Relaxed structures: F-43m AgI(111)B on P63/mmc MoSe2(0001)

4 cells of AgI(111)B on 7 of MoSe2(0001), with [01-1] along [5-4-10]; the film is strained by −4.9% and −4.9% in the plane and +6.0% along its normal. The learned potential PET-MAD placed the film on the substrate, for up to three pairs of terminations. DFT then relaxed up to 6 Å on each side of the interface, with the rest of the substrate held and the rest of the film rigid, and the same atoms of each slab alone.

The interface (24 Ag, 24 I, 28 Mo and 56 Se atoms), relaxed in r2SCAN+rVV10:
132
Lattice="-1.655 8.5995 0 -6.6199 -5.733 0 0 0 60.48" pbc="T T F"
Se -6.615 -1.911 6.916
Se -3.305 -1.911 6.916
Se -4.96 0.955 6.916
Se -1.65 0.955 6.916
Se -6.615 3.822 6.916
Se -3.305 3.822 6.916
Se -1.65 6.688 6.916
Mo -6.617 -3.823 8.571
Mo -4.962 -0.956 8.571
Mo -1.652 -0.956 8.571
Mo -6.617 1.91 8.571
Mo -3.307 1.91 8.571
Mo -4.962 4.777 8.571
Mo -1.652 4.777 8.571
Se -6.617 -1.912 10.22
Se -3.307 -1.912 10.22
Se -4.962 0.954 10.22
Se -1.653 0.954 10.22
Se -6.617 3.821 10.22
Se -3.308 3.821 10.22
Se -1.653 6.687 10.22
Se -6.62 -3.822 13.505
Se -4.965 -0.955 13.505
Se -1.655 -0.956 13.505
Se -6.62 1.911 13.505
Se -3.31 1.911 13.505
Se -4.965 4.777 13.505
Se -1.655 4.777 13.505
Mo -6.62 -1.911 15.164
Mo -3.31 -1.911 15.164
Mo -4.965 0.956 15.164
Mo -1.655 0.955 15.164
Mo -6.62 3.822 15.164
Mo -3.31 3.822 15.164
Mo -1.655 6.689 15.164
Se -6.62 -3.822 16.823
Se -4.965 -0.955 16.823
Se -1.655 -0.956 16.823
Se -6.62 1.911 16.823
Se -3.31 1.911 16.823
Se -4.965 4.777 16.823
Se -1.655 4.777 16.823
Se -6.62 -1.911 20.068
Se -3.31 -1.911 20.068
Se -4.965 0.956 20.068
Se -1.655 0.955 20.068
Se -6.62 3.822 20.068
Se -3.31 3.822 20.068
Se -1.655 6.689 20.068
Mo -6.62 -3.822 21.727
Mo -4.965 -0.955 21.727
Mo -1.655 -0.956 21.727
Mo -6.62 1.911 21.727
Mo -3.31 1.911 21.727
Mo -4.965 4.777 21.727
Mo -1.655 4.777 21.727
Se -6.62 -1.911 23.386
Se -3.31 -1.911 23.386
Se -4.965 0.956 23.386
Se -1.655 0.955 23.386
Se -6.62 3.822 23.386
Se -3.31 3.822 23.386
Se -1.655 6.689 23.386
Se -6.611 -3.831 26.643
Se -1.636 -0.975 26.642
Se -6.603 1.9 26.644
Se -3.298 1.903 26.65
Se -4.944 4.763 26.648
Se -4.952 -0.968 26.663
Se -1.643 4.76 26.654
Mo -6.615 -1.93 28.313
Mo -3.285 -1.931 28.305
Mo -1.644 0.936 28.298
Mo -4.949 0.953 28.309
Mo -6.607 3.813 28.297
Mo -3.296 3.807 28.317
Mo -1.635 6.673 28.304
Se -6.616 -3.848 29.951
Se -4.944 -0.968 29.956
Se -1.631 -0.975 29.956
Se -6.604 1.915 29.956
Se -3.291 1.893 29.972
Se -4.957 4.766 29.967
Se -1.642 4.766 29.977
Ag -4.715 -0.916 32.666
I -3.621 3.734 33.503
I -6.008 -3.353 33.573
I -6.87 0.821 33.555
I -2.147 -0.375 33.694
Ag -3.446 -2.674 34.661
Ag -4.268 1.172 34.689
Ag -1.252 4.186 34.836
Ag -6.226 3.242 35.056
I -7.876 2.898 37.395
I -7.068 -1.405 37.493
I -3.753 1.459 37.468
I -4.579 5.77 37.457
Ag -4.569 -0.921 38.685
Ag -1.26 1.945 38.685
Ag -5.397 3.379 38.685
Ag -2.087 6.245 38.685
I -4.569 -0.922 41.455
I -1.259 1.945 41.455
I -5.396 3.378 41.455
I -2.086 6.244 41.455
Ag -5.397 -3.31 42.671
Ag -2.087 -0.443 42.671
Ag -6.224 0.99 42.671
Ag -2.915 3.856 42.671
I -5.396 -3.311 45.441
I -2.086 -0.444 45.441
I -6.224 0.989 45.441
I -2.914 3.856 45.441
Ag -7.052 -1.399 46.657
Ag -3.742 1.467 46.657
Ag -7.88 2.901 46.657
Ag -4.569 5.767 46.657
I -7.051 -1.4 49.427
I -3.741 1.467 49.427
I -7.879 2.9 49.427
I -4.569 5.767 49.427
Ag -4.605 -0.932 50.765
Ag -1.245 1.982 50.761
Ag -5.39 3.374 50.763
Ag -2.063 6.212 50.753
Ag -6.301 0.834 52.531
Ag -2.785 3.892 52.525
Ag -5.533 -3.154 52.576
I -4.329 -0.855 53.504
I -1.367 1.713 53.498
I -5.428 3.388 53.537
I -2.272 6.441 53.487

The strained slab of F-43m AgI(111)B alone (24 Ag and 24 I atoms), relaxed in r2SCAN+rVV10:
48
Lattice="-1.655 8.5995 0 -6.6199 -5.733 0 0 0 33.6" pbc="T T F"
I -2.717 3.814 6.566
I -5.332 -3.568 7.145
I -6.205 1.063 7.055
Ag -4.33 -0.976 7.267
I -1.63 -0.468 7.369
Ag -7.068 -1.477 8.137
Ag -3.442 1.621 8.083
Ag -4.226 5.517 8.133
Ag -5.752 3.164 8.997
I -7.036 -1.402 10.944
I -3.713 1.472 10.918
I -4.538 5.764 10.944
I -7.876 2.893 10.96
Ag -4.55 -0.924 12.182
Ag -1.24 1.942 12.182
Ag -5.377 3.375 12.182
Ag -2.067 6.242 12.182
I -4.549 -0.925 14.952
I -1.239 1.941 14.952
I -5.376 3.375 14.952
I -2.067 6.241 14.952
Ag -5.377 -3.313 16.168
Ag -2.067 -0.447 16.168
Ag -6.205 0.987 16.168
Ag -2.895 3.853 16.168
I -5.376 -3.314 18.938
I -2.067 -0.447 18.938
I -6.204 0.986 18.938
I -2.894 3.852 18.938
Ag -7.032 -1.402 20.154
Ag -3.722 1.464 20.154
Ag -7.86 2.898 20.154
Ag -4.55 5.764 20.154
I -7.031 -1.403 22.924
I -3.721 1.464 22.924
I -7.859 2.897 22.924
I -4.549 5.763 22.924
Ag -4.586 -0.935 24.262
Ag -1.225 1.979 24.258
Ag -5.37 3.371 24.26
Ag -2.043 6.209 24.25
Ag -6.281 0.831 26.028
Ag -2.765 3.889 26.022
Ag -5.513 -3.157 26.073
I -4.309 -0.858 27.002
I -1.347 1.71 26.995
I -5.408 3.384 27.034
I -2.252 6.438 26.984

The interface (24 Ag, 24 I, 28 Mo and 56 Se atoms), relaxed in r2SCAN+rVV10:
132
Lattice="-1.655 8.5995 0 -6.6199 -5.733 0 0 0 64" pbc="T T F"
Se -6.615 -1.911 6.869
Se -3.305 -1.911 6.869
Se -4.96 0.955 6.869
Se -1.65 0.955 6.869
Se -6.615 3.822 6.869
Se -3.305 3.822 6.869
Se -1.65 6.688 6.869
Mo -6.617 -3.823 8.524
Mo -4.962 -0.956 8.524
Mo -1.652 -0.956 8.524
Mo -6.617 1.91 8.524
Mo -3.307 1.91 8.524
Mo -4.962 4.777 8.524
Mo -1.652 4.777 8.524
Se -6.617 -1.912 10.173
Se -3.307 -1.912 10.173
Se -4.962 0.954 10.173
Se -1.653 0.954 10.173
Se -6.617 3.821 10.173
Se -3.308 3.821 10.173
Se -1.653 6.687 10.173
Se -6.62 -3.822 13.458
Se -4.965 -0.955 13.458
Se -1.655 -0.956 13.458
Se -6.62 1.911 13.458
Se -3.31 1.911 13.458
Se -4.965 4.777 13.458
Se -1.655 4.777 13.458
Mo -6.62 -1.911 15.117
Mo -3.31 -1.911 15.117
Mo -4.965 0.956 15.117
Mo -1.655 0.955 15.117
Mo -6.62 3.822 15.117
Mo -3.31 3.822 15.117
Mo -1.655 6.689 15.117
Se -6.62 -3.822 16.776
Se -4.965 -0.955 16.776
Se -1.655 -0.956 16.776
Se -6.62 1.911 16.776
Se -3.31 1.911 16.776
Se -4.965 4.777 16.776
Se -1.655 4.777 16.776
Se -6.62 -1.911 20.021
Se -3.31 -1.911 20.021
Se -4.965 0.956 20.021
Se -1.655 0.955 20.021
Se -6.62 3.822 20.021
Se -3.31 3.822 20.021
Se -1.655 6.689 20.021
Mo -6.62 -3.822 21.68
Mo -4.965 -0.955 21.68
Mo -1.655 -0.956 21.68
Mo -6.62 1.911 21.68
Mo -3.31 1.911 21.68
Mo -4.965 4.777 21.68
Mo -1.655 4.777 21.68
Se -6.62 -1.911 23.339
Se -3.31 -1.911 23.339
Se -4.965 0.956 23.339
Se -1.655 0.955 23.339
Se -6.62 3.822 23.339
Se -3.31 3.822 23.339
Se -1.655 6.689 23.339
Se -6.627 -3.809 26.611
Se -4.966 -0.949 26.617
Se -1.657 -0.945 26.618
Se -6.624 1.913 26.611
Se -3.315 1.919 26.618
Se -4.961 4.787 26.611
Se -1.658 4.785 26.62
Mo -6.622 -1.903 28.276
Mo -3.31 -1.905 28.274
Mo -4.97 0.96 28.274
Mo -1.659 0.965 28.275
Mo -6.623 3.829 28.258
Mo -3.313 3.828 28.276
Mo -1.659 6.696 28.276
Se -6.613 -3.815 29.922
Se -4.963 -0.952 29.931
Se -1.656 -0.941 29.932
Se -6.626 1.929 29.92
Se -3.32 1.917 29.932
Se -4.974 4.778 29.921
Se -1.658 4.786 29.938
I -5.848 0.636 33.441
I -1.52 1.884 33.468
I -4.269 6.121 33.463
Ag -6.73 -1.693 34.57
Ag -3.339 0.015 34.636
Ag -3.092 3.829 34.57
Ag -1.792 6.51 34.551
I -7.738 1.598 37.211
I -4.084 4.048 37.247
I -6.417 -2.609 37.258
I -3.333 0.045 37.428
Ag -3.824 -2.505 38.479
Ag -0.874 0.883 38.474
Ag -5.284 1.756 38.485
Ag -1.668 4.87 38.466
I -4.153 -2.314 41.248
I -0.843 0.552 41.248
I -4.98 1.985 41.248
I -1.67 4.852 41.248
Ag -5.808 -0.403 42.463
Ag -2.499 2.464 42.463
Ag -6.636 3.897 42.463
Ag -3.326 6.764 42.463
I -5.808 -0.403 45.234
I -2.498 2.463 45.234
I -6.635 3.896 45.234
I -3.325 6.763 45.234
Ag -6.636 -2.792 46.45
Ag -3.326 0.075 46.45
Ag -7.463 1.508 46.45
Ag -4.154 4.375 46.45
I -6.635 -2.792 49.22
I -3.325 0.074 49.22
I -7.463 1.508 49.22
I -4.153 4.374 49.22
Ag -4.154 -2.314 50.435
Ag -0.844 0.553 50.435
Ag -4.981 1.986 50.435
Ag -1.671 4.853 50.435
Ag -5.84 -0.339 52.07
Ag -2.999 6.826 52.207
Ag -2.639 2.025 52.314
I -3.964 -2.138 53.229
I -0.446 0.655 53.198
I -5.201 2.148 53.21
I -1.66 4.607 53.251
Ag -6.267 4.584 55.05
I -6.762 3.08 57.109

The strained slab of F-43m AgI(111)B alone (24 Ag and 24 I atoms), relaxed in r2SCAN+rVV10:
48
Lattice="-1.655 8.5995 0 -6.6199 -5.733 0 0 0 38.4" pbc="T T F"
I -4.114 6.187 7.314
I -5.723 0.677 7.441
I -1.373 1.931 7.491
Ag -2.961 3.93 8.49
Ag -1.684 6.606 8.527
Ag -6.638 -1.617 8.641
Ag -3.183 0.02 8.61
I -4.128 4.059 11.116
I -7.738 1.636 11.215
I -6.427 -2.471 11.347
I -3.29 0.069 11.413
Ag -0.841 0.955 12.442
Ag -5.254 1.768 12.449
Ag -3.765 -2.498 12.453
Ag -1.831 4.939 12.465
I -4.146 -2.295 15.225
I -0.836 0.572 15.225
I -4.974 2.005 15.225
I -1.664 4.872 15.225
Ag -5.802 -0.383 16.441
Ag -2.492 2.483 16.441
Ag -6.63 3.917 16.441
Ag -3.32 6.783 16.441
I -5.801 -0.384 19.211
I -2.491 2.483 19.211
I -6.629 3.916 19.211
I -3.319 6.783 19.211
Ag -6.63 -2.772 20.427
Ag -3.32 0.095 20.427
Ag -7.457 1.528 20.427
Ag -4.147 4.395 20.427
I -6.629 -2.772 23.198
I -3.319 0.094 23.198
I -7.456 1.527 23.198
I -4.146 4.394 23.198
Ag -4.147 -2.294 24.413
Ag -0.837 0.573 24.413
Ag -4.975 2.006 24.413
Ag -1.665 4.872 24.413
Ag -5.833 -0.319 26.048
Ag -2.992 6.846 26.184
Ag -2.633 2.044 26.291
I -3.958 -2.118 27.206
I -0.439 0.675 27.175
I -5.195 2.168 27.187
I -1.653 4.627 27.228
Ag -6.261 4.604 29.027
I -6.756 3.1 31.086
